Relaxed structures from a DFT study of Pt on Si's site in SiGe (F-43m)

They can include metastable forms and reference structures, such as a clean host or a free molecule. Learned potentials proposed many of the starting structures, and made any amorphous part.

A periodic cell (Ge128PtSi127, charge +1, net moment 1 μB), relaxed in HSE06:
256
Lattice="-11.1025 11.1025 11.1025 11.1025 -11.1025 11.1025 11.1025 11.1025 -11.1025" pbc="T T T"
Si 9.715 9.711 -9.712
Ge 11.1 11.1 -8.325
Si 6.94 9.712 -6.938
Si 12.487 9.711 -6.94
Si 9.711 12.491 -6.936
Ge 11.101 8.319 -5.555
Ge 5.552 13.88 -5.554
Ge 5.551 8.328 -5.549
Ge 8.322 11.099 -5.546
Si 4.16 4.167 -4.159
Si 9.711 4.166 -4.158
Si 15.271 4.162 -4.154
Si 6.937 6.941 -4.162
Si 12.486 6.933 -4.166
Si 9.714 9.712 -4.165
Si 6.933 12.497 -4.157
Ge 2.775 2.775 -2.774
Ge 8.325 2.777 -2.773
Ge 13.88 2.776 -2.768
Ge 5.549 5.556 -2.774
Ge 11.101 5.551 -2.773
Ge 2.777 8.341 -2.768
Ge 8.325 8.327 -2.776
Ge 13.877 8.322 -2.779
Ge 5.542 11.099 -2.766
Ge 5.551 16.651 -2.776
Ge 2.776 19.422 -2.771
Si 9.71 1.388 -1.385
Si 15.268 1.387 -1.383
Si 1.388 4.164 -1.386
Si 6.935 4.167 -1.386
Si 12.488 4.163 -1.385
Si 4.158 6.947 -1.382
Si 9.712 6.942 -1.386
Si 15.261 6.936 -1.387
Si 6.94 9.721 -1.383
Si 12.488 9.712 -1.391
Si 4.154 12.524 -1.377
Si 1.384 15.247 -1.385
Si 4.159 18.028 -1.384
Si 1.389 20.813 -1.386
Ge 8.323 -0.002 0.001
Ge 13.879 0 0.001
Ge 19.432 -0.002 0.004
Ge 0.004 2.776 0.005
Ge 5.549 2.775 0
Ge 11.098 2.777 0.001
Ge 16.656 2.775 0.003
Ge 13.876 5.55 0.002
Ge 2.774 5.552 0.001
Ge 8.322 5.556 -0.001
Ge 5.546 8.338 -0.002
Ge 11.103 8.326 0
Ge 2.766 11.113 0.017
Ge 8.333 11.104 0
Ge 5.566 13.882 0.006
Ge 2.766 16.635 0.009
Ge 0 19.426 0.001
Si 15.267 -1.389 1.39
Si 1.387 1.386 1.388
Si 6.936 1.387 1.387
Si 12.49 1.389 1.388
Si 18.044 1.387 1.389
Si -1.388 4.164 1.389
Si 4.162 4.164 1.387
Si 9.71 4.166 1.389
Si 15.269 4.166 1.387
Si 1.387 6.94 1.388
Si 6.934 6.946 1.394
Si 12.49 6.938 1.388
Si 4.162 9.73 1.419
Si 9.718 9.715 1.388
Si 6.95 12.49 1.391
Pt 1.387 12.585 1.388
Si 4.166 15.252 1.389
Si 1.387 18.036 1.388
Ge 13.877 -2.775 2.775
Ge 5.547 -0.002 2.772
Ge 11.1 0 2.774
Ge 16.656 -0.002 2.775
Ge -2.775 2.775 2.776
Ge 2.771 2.776 2.771
Ge 8.323 2.775 2.773
Ge 13.881 2.777 2.775
Ge 11.103 5.55 2.774
Ge 0 5.552 2.775
Ge 5.55 5.552 2.774
Ge -2.772 8.338 2.778
Ge 2.779 8.321 2.779
Ge 8.334 8.326 2.776
Ge 13.876 8.326 2.776
Ge 0.008 11.113 2.759
Ge 5.575 11.103 2.79
Ge 0.008 16.635 2.767
Ge -2.773 19.422 2.776
Ge 2.774 19.426 2.774
Ge 2.862 13.835 2.854
Si 15.262 -4.16 4.166
Si 6.934 -1.391 4.158
Si 12.489 -1.387 4.16
Si 4.153 1.384 4.154
Si 9.711 1.387 4.159
Si 15.269 1.388 4.16
Si -4.16 4.167 4.162
Si 1.386 4.164 4.162
Si 6.936 4.162 4.16
Si 12.491 4.163 4.16
Si -1.384 6.947 4.158
Si 4.168 6.936 4.169
Si 9.718 6.936 4.163
Si 1.417 9.734 4.157
Si 6.954 9.707 4.173
Si -1.38 12.524 4.153
Si 4.231 12.47 4.23
Si 1.39 15.247 4.161
Si -1.385 18.028 4.16
Si 4.162 18.04 4.163
Ge 11.102 -2.776 5.546
Ge 2.771 -0.002 5.547
Ge 8.32 -0.001 5.542
Ge 13.877 0.002 5.546
Ge -0.001 2.775 5.55
Ge 5.534 2.778 5.534
Ge 11.099 2.776 5.544
Ge -2.775 5.556 5.55
Ge 2.773 5.552 5.55
Ge 8.323 5.554 5.545
Ge 13.878 5.551 5.548
Ge -0.003 8.341 5.544
Ge -2.768 11.099 5.542
Ge 8.333 -5.548 5.555
Ge 13.878 -5.545 5.557
Ge 5.551 -2.776 5.551
Ge -5.551 8.327 5.552
Ge 5.554 8.327 5.554
Ge 11.102 8.322 5.554
Ge 2.789 11.104 5.572
Ge 8.336 11.102 5.558
Ge 0.006 13.881 5.563
Ge 5.594 13.889 5.594
Ge 2.785 16.648 5.552
Ge -2.777 16.651 5.551
Si 9.718 -6.94 6.942
Si 6.937 -4.166 6.938
Si 12.484 -4.155 6.945
Si 4.156 -1.391 6.934
Si 9.705 -1.395 6.926
Si 15.261 -1.381 6.939
Si 1.386 1.387 6.936
Si 6.911 1.381 6.913
Si 12.486 1.388 6.93
Si -1.386 4.167 6.935
Si 4.159 4.162 6.937
Si 9.709 4.162 6.93
Si 15.268 4.166 6.934
Si -4.163 6.941 6.938
Si 1.393 6.948 6.933
Si 6.94 6.937 6.941
Si 12.493 6.933 6.941
Si -6.939 9.712 6.941
Si -1.384 9.721 6.939
Si 9.72 9.711 6.944
Si -4.159 12.497 6.933
Si 1.39 12.49 6.949
Si 4.171 9.708 6.953
Si 6.965 12.484 6.966
Ge 8.343 -8.325 8.344
Ge 11.104 -5.551 8.328
Ge 5.554 -5.549 8.333
Ge 8.323 -2.776 8.324
Ge 0 -0.003 8.323
Ge 5.54 -0.001 8.32
Ge 11.088 0.002 8.306
Ge -2.772 2.777 8.325
Ge 2.771 2.775 8.324
Ge 8.282 2.786 8.284
Ge 13.871 2.779 8.315
Ge 11.091 5.545 8.326
Ge -0.001 5.557 8.321
Ge 5.544 5.554 8.324
Ge -2.776 8.328 8.325
Ge 2.775 8.327 8.333
Ge 8.326 8.326 8.327
Ge -5.547 11.099 8.322
Ge 0 11.105 8.333
Ge 5.557 11.102 8.336
Si 9.645 1.367 9.648
Si 9.724 -9.718 9.725
Si 6.941 -6.94 9.718
Si 9.709 -4.167 9.71
Si 6.923 -1.396 9.706
Si 12.459 -1.369 9.721
Si -1.385 1.388 9.711
Si 4.157 1.387 9.712
Si -4.156 4.167 9.711
Si 1.388 4.167 9.71
Si 6.927 4.162 9.71
Si -1.386 6.943 9.712
Si 4.161 6.937 9.718
Si 9.714 6.938 9.716
Si -4.165 9.712 9.714
Si 1.387 9.715 9.718
Si 6.942 9.711 9.721
Si -6.937 12.491 9.712
Ge 11.015 2.732 11.025
Ge 8.327 -5.551 11.105
Ge 5.543 -2.777 11.102
Ge 11.098 -2.782 11.099
Ge 2.773 -0.001 11.101
Ge 8.302 0 11.088
Ge 0.001 2.777 11.099
Ge 5.542 2.777 11.1
Ge 8.322 5.548 11.092
Ge -2.772 5.552 11.102
Ge 2.773 5.551 11.103
Ge -5.556 8.32 11.102
Ge 0 8.327 11.104
Ge 5.552 8.324 11.103
Ge -8.326 11.1 11.101
Si 6.942 -4.156 12.485
Si 4.159 -1.388 12.49
Si 9.715 -1.372 12.459
Si 1.387 1.389 12.49
Si 6.927 1.388 12.487
Si 9.71 4.149 12.489
Si -1.385 4.164 12.489
Si 4.159 4.164 12.492
Si -4.164 6.935 12.486
Si 1.387 6.939 12.49
Si 6.938 6.935 12.494
Si -6.941 9.711 12.488
Si -1.39 9.713 12.489
Ge 5.555 -5.546 13.879
Ge 0.001 -0.001 13.88
Ge 5.543 0.002 13.878
Ge -2.768 2.777 13.881
Ge 2.774 2.777 13.882
Ge 8.311 2.78 13.872
Ge -5.548 5.548 13.889
Ge 0.001 5.551 13.878
Ge 5.546 5.552 13.879
Ge -2.778 8.324 13.878
Si 4.165 -4.161 15.264
Si 1.389 -1.39 15.269
Si 6.937 -1.382 15.262
Si -1.383 1.387 15.269
Si 4.159 1.388 15.27
Si -4.153 4.162 15.271
Si 1.386 4.167 15.271
Si 6.931 4.167 15.27
Si -1.387 6.937 15.263
Ge 2.774 -0.003 16.658
Ge 0.003 2.775 16.657
Ge 5.547 2.777 16.656
Si 1.388 1.387 18.045
Ge 0.003 -0.002 19.433

A periodic cell (Ge128PtSi127, net moment 2 μB), relaxed in r2SCAN:
256
Lattice="-11.0934 11.0934 11.0934 11.0934 -11.0934 11.0934 11.0934 11.0934 -11.0934" pbc="T T T"
Si 6.939 9.701 -6.938
Si 12.479 9.699 -6.937
Ge 11.094 8.308 -5.553
Ge 8.334 11.09 -5.562
Ge 5.552 13.868 -5.554
Si 4.155 4.164 -4.155
Si 9.702 4.161 -4.151
Si 15.257 4.157 -4.153
Si 6.933 6.933 -4.161
Si 12.478 6.925 -4.162
Si 9.71 9.701 -4.167
Si 6.954 12.483 -4.182
Ge 2.769 2.776 -2.768
Ge 8.313 2.774 -2.766
Ge 13.868 2.772 -2.768
Ge 11.092 5.546 -2.769
Ge 5.543 5.553 -2.771
Ge 2.773 8.334 -2.772
Ge 8.323 8.318 -2.776
Ge 13.865 8.315 -2.776
Ge 5.577 11.09 -2.805
Ge 5.546 16.635 -2.774
Ge 2.771 19.401 -2.767
Si 4.15 1.388 -1.377
Si 9.701 1.386 -1.383
Si 15.257 1.387 -1.383
Si 1.386 4.168 -1.383
Si 6.927 4.164 -1.382
Si 12.479 4.159 -1.384
Si 4.157 6.945 -1.385
Si 9.707 6.934 -1.385
Si 15.251 6.932 -1.386
Si 1.39 9.742 -1.381
Si 6.938 9.709 -1.391
Si 12.478 9.705 -1.39
Si 4.204 12.492 -1.432
Si 1.381 15.217 -1.382
Si 4.152 18.006 -1.38
Si 1.386 20.792 -1.383
Ge 2.768 -0.005 0.004
Ge 8.313 -0.003 0.002
Ge 13.868 0 0.001
Ge 19.418 -0.004 0.003
Ge 0.003 2.778 0.004
Ge 5.541 2.776 0.003
Ge 11.09 2.773 0.001
Ge 16.645 2.775 0.002
Ge 13.865 5.546 0.001
Ge 2.77 5.558 0.002
Ge 8.316 5.551 0.001
Ge 5.543 8.335 -0.001
Ge 11.094 8.321 0
Ge 0.006 8.352 0.007
Ge 8.324 11.094 -0.002
Ge 2.813 11.158 -0.041
Ge 5.558 13.865 -0.006
Ge 2.765 16.607 0.007
Ge 0.001 19.401 0.002
Si 15.255 -1.389 1.387
Si 1.386 1.386 1.387
Si 6.927 1.386 1.387
Si 12.479 1.386 1.387
Si 18.031 1.386 1.387
Si -1.384 4.168 1.387
Si 4.155 4.168 1.386
Si 9.703 4.162 1.387
Si 15.256 4.161 1.386
Si 6.93 6.942 1.387
Si 12.479 6.933 1.387
Si 1.386 6.951 1.387
Si -1.382 9.743 1.391
Si 4.153 9.743 1.382
Si 9.708 9.708 1.387
Pt 1.386 12.481 1.387
Si 6.94 12.48 1.387
Si -1.382 15.217 1.381
Si 4.153 15.217 1.392
Si 1.386 18.008 1.387
Si -1.384 20.792 1.386
Ge 13.865 -2.773 2.772
Ge 0.003 -0.005 2.769
Ge 5.541 -0.004 2.77
Ge 11.09 0 2.772
Ge 16.645 -0.003 2.771
Ge -2.769 2.776 2.77
Ge 2.768 2.778 2.769
Ge 8.313 2.775 2.771
Ge 13.868 2.773 2.772
Ge 11.093 5.546 2.772
Ge 0.001 5.558 2.771
Ge 5.54 5.558 2.772
Ge -2.772 8.334 2.774
Ge 8.323 8.321 2.774
Ge 2.765 8.352 2.767
Ge 5.559 11.095 2.78
Ge -0.041 11.158 2.815
Ge 2.814 13.801 2.816
Ge 0.006 16.608 2.766
Ge 5.543 16.625 2.774
Ge -2.768 19.401 2.772
Ge 2.77 19.401 2.771
Si 15.251 -4.159 4.159
Si 6.927 -1.392 4.155
Si 12.479 -1.386 4.157
Si -1.378 1.388 4.151
Si 4.149 1.385 4.15
Si 9.701 1.387 4.156
Si 15.257 1.385 4.156
Si -4.156 4.164 4.155
Si 1.385 4.168 4.156
Si 6.926 4.165 4.155
Si 12.479 4.159 4.157
Si -1.386 6.945 4.158
Si 9.707 6.932 4.159
Si 4.152 6.953 4.153
Si 1.381 9.742 4.155
Si 6.941 9.706 4.164
Si -1.433 12.492 4.205
Si 4.205 12.468 4.207
Si 1.391 15.217 4.155
Si -1.381 18.006 4.153
Si 4.157 18.014 4.158
Ge 8.323 -5.545 5.549
Ge 13.865 -5.543 5.549
Ge 5.543 -2.78 5.544
Ge 11.092 -2.773 5.542
Ge 16.642 -2.775 5.542
Ge 2.769 -0.004 5.542
Ge 8.313 -0.002 5.539
Ge 13.868 0.001 5.541
Ge 0.002 2.776 5.542
Ge 5.531 2.776 5.531
Ge 11.09 2.772 5.541
Ge 8.316 5.548 5.542
Ge 13.866 5.546 5.542
Ge -2.772 5.553 5.544
Ge 2.771 5.558 5.541
Ge -0.002 8.334 5.545
Ge 5.546 8.324 5.547
Ge 11.093 8.315 5.549
Ge -2.775 16.635 5.547
Ge 2.774 16.626 5.545
Ge -2.806 11.09 5.578
Ge 2.779 11.095 5.56
Ge 8.326 11.092 5.553
Ge -5.555 13.868 5.553
Ge -0.007 13.865 5.56
Ge 5.578 13.87 5.579
Si 9.71 -6.929 6.94
Si 6.933 -4.161 6.934
Si 12.478 -4.152 6.935
Si 4.155 -1.391 6.928
Si 9.702 -1.388 6.924
Si 15.257 -1.384 6.927
Si 1.386 1.386 6.928
Si 6.91 1.383 6.911
Si 12.479 1.386 6.925
Si -1.383 4.164 6.928
Si 4.155 4.165 6.927
Si 9.701 4.157 6.927
Si 15.256 4.161 6.924
Si -4.162 6.933 6.934
Si 1.386 6.941 6.931
Si 6.932 6.933 6.932
Si 12.48 6.925 6.935
Si -6.939 9.701 6.94
Si -1.392 9.709 6.94
Si 4.163 9.705 6.943
Si 9.71 9.702 6.938
Si 1.386 12.48 6.941
Si -4.183 12.483 6.955
Si 6.955 12.476 6.956
Ge 8.334 -8.317 8.335
Ge 5.548 -5.545 8.324
Ge 11.094 -5.535 8.326
Ge 8.319 -2.769 8.319
Ge 0.001 -0.003 8.314
Ge 5.539 -0.002 8.314
Ge 11.086 0.001 8.306
Ge -2.767 2.774 8.314
Ge 2.77 2.775 8.314
Ge 8.287 2.777 8.287
Ge 13.872 2.772 8.306
Ge 5.541 5.548 8.317
Ge 11.091 5.532 8.322
Ge 0 5.551 8.317
Ge -2.777 8.318 8.324
Ge 2.773 8.32 8.324
Ge 8.321 8.314 8.322
Ge -5.563 11.09 8.335
Ge -0.003 11.094 8.325
Ge 5.552 11.092 8.327
Si 9.715 -9.708 9.716
Si 6.939 -6.928 9.711
Si 9.713 -4.141 9.713
Si 6.924 -1.388 9.703
Si -1.384 1.385 9.702
Si 4.155 1.387 9.702
Si 9.66 1.375 9.66
Si -4.152 4.16 9.703
Si 1.386 4.161 9.704
Si 6.926 4.157 9.702
Si -1.386 6.934 9.708
Si 4.158 6.932 9.708
Si 9.708 6.921 9.708
Si -4.168 9.701 9.711
Si 1.386 9.708 9.709
Si 6.937 9.702 9.711
Ge 8.325 -5.535 11.095
Ge 5.542 -2.773 11.093
Ge 2.772 0 11.091
Ge 8.306 0.001 11.087
Ge 11.051 2.708 11.05
Ge 0 2.773 11.091
Ge 5.541 2.772 11.091
Ge -2.77 5.546 11.093
Ge 2.771 5.545 11.094
Ge 8.321 5.532 11.092
Ge -5.554 8.308 11.095
Ge -0.001 8.32 11.095
Ge 5.549 8.315 11.094
Si 6.935 -4.152 12.479
Si 4.156 -1.386 12.48
Si 1.386 1.386 12.48
Si 6.925 1.386 12.48
Si -1.385 4.158 12.48
Si 4.156 4.158 12.48
Si -4.163 6.924 12.479
Si 1.386 6.933 12.48
Si 6.935 6.924 12.481
Si -6.938 9.699 12.48
Si -1.391 9.705 12.479
Ge 5.549 -5.542 13.866
Ge 2.771 -2.773 13.866
Ge 0 0 13.869
Ge 5.541 0.001 13.869
Ge -2.769 2.772 13.869
Ge 2.772 2.773 13.869
Ge 8.306 2.771 13.873
Ge 0 5.545 13.866
Ge 5.542 5.545 13.867
Ge -2.777 8.315 13.866
Si 4.158 -4.159 15.251
Si 1.386 -1.388 15.256
Si 6.926 -1.384 15.258
Si -1.384 1.387 15.258
Si 4.155 1.386 15.258
Si -4.155 4.157 15.258
Si 1.385 4.161 15.256
Si 6.924 4.16 15.257
Si -1.387 6.932 15.251
Ge 5.542 -2.775 16.642
Ge 2.77 -0.003 16.646
Ge 0.001 2.775 16.646
Si 1.386 1.386 18.032
Ge 0.002 -0.004 19.418

A periodic cell (Ge128PtSi127, net moment 2 μB), relaxed in HSE06:
256
Lattice="-11.1025 11.1025 11.1025 11.1025 -11.1025 11.1025 11.1025 11.1025 -11.1025" pbc="T T T"
Si 6.945 9.709 -6.944
Si 12.489 9.706 -6.943
Ge 11.103 8.314 -5.558
Ge 8.341 11.099 -5.567
Ge 5.557 13.879 -5.559
Si 4.158 4.168 -4.158
Si 9.71 4.165 -4.154
Si 15.27 4.16 -4.157
Si 6.939 6.939 -4.164
Si 12.489 6.93 -4.166
Si 9.719 9.709 -4.171
Si 6.961 12.494 -4.186
Ge 2.771 2.779 -2.77
Ge 8.319 2.777 -2.768
Ge 13.88 2.774 -2.77
Ge 5.548 5.558 -2.773
Ge 11.101 5.551 -2.771
Ge 2.776 8.342 -2.774
Ge 8.33 8.325 -2.778
Ge 13.876 8.322 -2.779
Ge 5.583 11.099 -2.809
Ge 5.551 16.649 -2.777
Ge 2.773 19.417 -2.769
Si 4.153 1.389 -1.378
Si 9.708 1.387 -1.384
Si 15.27 1.388 -1.384
Si 1.387 4.172 -1.384
Si 6.933 4.168 -1.383
Si 12.489 4.162 -1.385
Si 9.715 6.941 -1.386
Si 15.263 6.937 -1.387
Si 4.16 6.952 -1.386
Si 6.945 9.718 -1.393
Si 12.489 9.713 -1.391
Si 1.39 9.75 -1.384
Si 4.212 12.507 -1.438
Si 1.384 15.226 -1.381
Si 4.156 18.02 -1.381
Si 1.387 20.809 -1.384
Ge 2.818 11.171 -0.051
Ge 2.77 -0.005 0.004
Ge 8.319 -0.003 0.002
Ge 13.88 0 0.001
Ge 19.434 -0.004 0.003
Ge 0.004 2.781 0.004
Ge 5.545 2.779 0.003
Ge 11.098 2.775 0.001
Ge 16.659 2.778 0.002
Ge 2.773 5.564 0.002
Ge 8.322 5.557 0.001
Ge 13.877 5.55 0.001
Ge 5.546 8.344 -0.001
Ge 11.103 8.328 0
Ge 0.005 8.359 0.006
Ge 8.332 11.104 -0.002
Ge 5.565 13.877 -0.006
Ge 2.768 16.62 0.008
Ge 0.001 19.416 0.002
Si 1.387 1.388 1.388
Si 6.932 1.388 1.388
Si 12.489 1.388 1.388
Si 18.046 1.388 1.388
Si -1.385 4.172 1.388
Si 4.159 4.172 1.388
Si 9.71 4.166 1.388
Si 15.268 4.165 1.387
Si 6.934 6.95 1.388
Si 12.489 6.939 1.388
Si 1.387 6.958 1.388
Si 9.717 9.716 1.388
Si -1.385 9.75 1.391
Si 4.155 9.754 1.384
Pt 1.39 12.489 1.391
Si 6.947 12.49 1.388
Si -1.381 15.225 1.385
Si 4.157 15.228 1.393
Si 1.387 18.022 1.388
Si -1.385 20.809 1.388
Ge 13.877 -2.775 2.774
Ge 0.003 -0.005 2.771
Ge 5.545 -0.003 2.772
Ge 11.099 0 2.774
Ge 16.659 -0.003 2.773
Ge -2.771 2.779 2.772
Ge 2.77 2.781 2.771
Ge 8.32 2.778 2.773
Ge 13.88 2.775 2.774
Ge 0.001 5.564 2.774
Ge 5.544 5.564 2.774
Ge 11.102 5.55 2.774
Ge -2.775 8.342 2.777
Ge 8.331 8.327 2.776
Ge 2.767 8.36 2.768
Ge 5.565 11.103 2.782
Ge -0.051 11.17 2.82
Ge 2.823 13.811 2.825
Ge 0.007 16.62 2.769
Ge 5.548 16.638 2.777
Ge -2.77 19.417 2.774
Ge 2.773 19.416 2.774
Si 15.263 -4.162 4.162
Si 6.933 -1.393 4.158
Si 12.489 -1.387 4.16
Si -1.379 1.389 4.154
Si 4.153 1.386 4.154
Si 9.708 1.389 4.159
Si 15.271 1.387 4.159
Si -4.159 4.168 4.158
Si 1.387 4.172 4.16
Si 6.931 4.169 4.159
Si 12.49 4.162 4.16
Si 9.716 6.937 4.163
Si -1.387 6.952 4.161
Si 4.156 6.96 4.156
Si 6.948 9.713 4.167
Si 12.49 9.712 4.167
Si 1.383 9.754 4.156
Si -1.439 12.507 4.214
Si 4.213 12.474 4.215
Si 1.392 15.229 4.159
Si -1.382 18.02 4.156
Si 4.161 18.029 4.162
Ge 5.548 -2.782 5.549
Ge 11.101 -2.776 5.546
Ge 16.656 -2.777 5.547
Ge 2.771 -0.003 5.546
Ge 8.319 -0.002 5.543
Ge 13.88 0.001 5.545
Ge 0.002 2.779 5.546
Ge 5.535 2.779 5.536
Ge 11.099 2.774 5.545
Ge -2.774 5.558 5.549
Ge 2.773 5.564 5.545
Ge 8.324 5.552 5.547
Ge 13.878 5.551 5.546
Ge -0.002 8.344 5.547
Ge 2.776 16.638 5.549
Ge 8.33 -5.55 5.554
Ge 13.876 -5.547 5.554
Ge 5.551 8.331 5.552
Ge 11.103 8.321 5.555
Ge -2.81 11.098 5.584
Ge 2.781 11.103 5.566
Ge 8.334 11.101 5.558
Ge -5.56 13.879 5.558
Ge -0.007 13.877 5.566
Ge 5.584 13.881 5.585
Ge -2.777 16.649 5.552
Si 9.718 -6.934 6.946
Si 6.938 -4.164 6.939
Si 12.489 -4.155 6.941
Si 4.158 -1.393 6.934
Si 9.709 -1.39 6.928
Si 15.27 -1.385 6.932
Si 1.387 1.388 6.933
Si 6.916 1.384 6.917
Si 12.49 1.387 6.93
Si -1.384 4.168 6.934
Si 4.158 4.169 6.932
Si 9.71 4.16 6.933
Si 15.27 4.165 6.928
Si -4.165 6.939 6.94
Si 1.387 6.949 6.936
Si 6.938 6.938 6.939
Si 12.49 6.928 6.943
Si -6.945 9.709 6.946
Si -1.394 9.718 6.946
Si 4.166 9.713 6.949
Si 9.718 9.709 6.944
Si 1.387 12.49 6.948
Si -4.187 12.494 6.962
Si 6.962 12.486 6.962
Ge 8.342 -8.324 8.342
Ge 5.553 -5.55 8.331
Ge 11.103 -5.539 8.333
Ge 8.324 -2.771 8.325
Ge 0.001 -0.003 8.32
Ge 5.542 -0.002 8.32
Ge 11.095 -0.001 8.31
Ge -2.769 2.777 8.32
Ge 2.772 2.778 8.321
Ge 8.294 2.779 8.295
Ge 13.885 2.775 8.31
Ge 11.101 5.533 8.331
Ge 0 5.557 8.323
Ge 5.547 5.552 8.325
Ge -2.779 8.325 8.331
Ge 2.775 8.327 8.332
Ge 8.329 8.319 8.33
Ge -5.568 11.099 8.342
Ge -0.003 11.104 8.333
Ge 5.557 11.101 8.335
Si 9.724 -9.716 9.725
Si 6.945 -6.934 9.719
Si 9.72 -4.143 9.721
Si 6.927 -1.39 9.71
Si -1.385 1.387 9.709
Si 4.158 1.389 9.709
Si 9.664 1.369 9.665
Si -4.155 4.165 9.711
Si 1.387 4.166 9.711
Si 6.932 4.16 9.71
Si -1.387 6.94 9.716
Si 4.162 6.937 9.717
Si 9.716 6.925 9.717
Si -4.172 9.709 9.719
Si 1.387 9.716 9.718
Si 6.944 9.709 9.719
Ge 8.332 -5.539 11.104
Ge 5.545 -2.776 11.102
Ge 2.773 0 11.099
Ge 8.31 0 11.096
Ge 11.058 2.702 11.057
Ge 0 2.775 11.099
Ge 5.544 2.774 11.1
Ge 8.331 5.533 11.102
Ge -2.772 5.551 11.102
Ge 2.773 5.55 11.103
Ge -5.559 8.314 11.104
Ge -0.001 8.328 11.104
Ge 5.555 8.321 11.104
Si 6.94 -4.154 12.49
Si 4.159 -1.386 12.49
Si 1.387 1.388 12.49
Si 6.929 1.387 12.49
Si -1.386 4.162 12.49
Si 4.159 4.162 12.491
Si -4.167 6.929 12.49
Si 1.387 6.939 12.49
Si 6.942 6.928 12.491
Si -6.944 9.706 12.49
Si -1.392 9.713 12.49
Si 4.166 9.712 12.491
Ge 5.553 -5.547 13.877
Ge 2.773 -2.775 13.878
Ge 0 0 13.881
Ge 5.544 0.001 13.881
Ge -2.771 2.774 13.881
Ge 2.773 2.775 13.881
Ge 8.31 2.774 13.885
Ge 0 5.55 13.877
Ge 5.545 5.551 13.879
Ge -2.78 8.322 13.877
Si 4.162 -4.162 15.264
Si 6.931 -1.385 15.271
Si -1.385 1.388 15.271
Si 4.158 1.387 15.271
Si -4.158 4.16 15.271
Si 1.386 4.165 15.269
Si 6.928 4.165 15.27
Si -1.388 6.937 15.264
Ge 5.546 -2.777 16.657
Ge 2.772 -0.003 16.66
Ge 0.001 2.778 16.66
Si 1.387 1.388 18.047
Ge 0.002 -0.004 19.435
